Relaxed crystal structures

BeBCN3 (Cmc21), relaxed in r2SCAN:
{"group": "Cmc2_1", "cell": {"a": 3.061, "b": 14.484, "c": 4.304}, "sites": [["B", "4a", 0, 0.0428, 0], ["N", "4a", 0, 0.0459, 0.3412], ["C", "4a", 0, 0.1288, 0.5098], ["N", "4a", 0, 0.1242, 0.8209], ["N", "4a", 0, 0.2115, 0.3765], ["Be", "4a", 0, 0.2267, 0.9958]]}

BeBCN3 (P21), relaxed in r2SCAN:
{"group": "P2_1", "cell": {"a": 3.077, "b": 4.305, "c": 7.142, "beta": 86.24}, "sites": [["B", "2a", -0.0646, 0, 0.0842], ["N", "2a", -0.0611, 0.3413, 0.091], ["C", "2a", -0.1747, 0.5098, 0.2549], ["N", "2a", -0.1911, 0.821, 0.2443], ["N", "2a", -0.2539, 0.376, 0.421], ["Be", "2a", -0.2683, 0.997, 0.4507]]}

BeC3N2 (P21), relaxed in r2SCAN:
{"group": "P2_1", "cell": {"a": 3.081, "b": 4.25, "c": 7.307, "beta": 80.82}, "sites": [["C", "2a", -0.0484, -0.0165, 0.0835], ["C", "2a", -0.0488, 0.3223, 0.0864], ["C", "2a", -0.1417, 0.503, 0.2541], ["N", "2a", -0.1421, 0.8234, 0.2447], ["N", "2a", -0.2261, 0.382, 0.4256], ["Be", "2a", -0.2382, 0.9985, 0.4548]]}

BeBCN3 (P21/m), relaxed in r2SCAN:
{"group": "P2_1/m", "cell": {"a": 4.384, "b": 6.726, "c": 4.384, "beta": 119.99}, "sites": [["Be", "2e", 0.166, 0.25, 0.4996], ["B", "2e", 0.8323, 0.25, 0.833], ["C", "2e", 0.4989, 0.25, 0.1659], ["N", "2e", 0.1799, 0.25, 0.1446], ["N", "2e", 0.5206, 0.25, 0.8687], ["N", "2e", 0.7967, 0.25, 0.4854]]}

BeBCN3 (P1), relaxed in r2SCAN:
{"group": "P1", "cell": {"a": 4.384, "b": 4.383, "c": 3.68, "alpha": 101.74, "beta": 66.05, "gamma": 120}, "sites": [["Be", "1a", 0.03, 0, 0.91], ["B", "1a", 0.6962, 0.3336, -0.0882], ["C", "1a", 0.3627, 0.6666, -0.0878], ["N", "1a", 0.3835, 0.986, -0.0857], ["N", "1a", 0.0436, 0.3691, -0.0883], ["N", "1a", 0.6607, 0.6453, -0.0893]]}
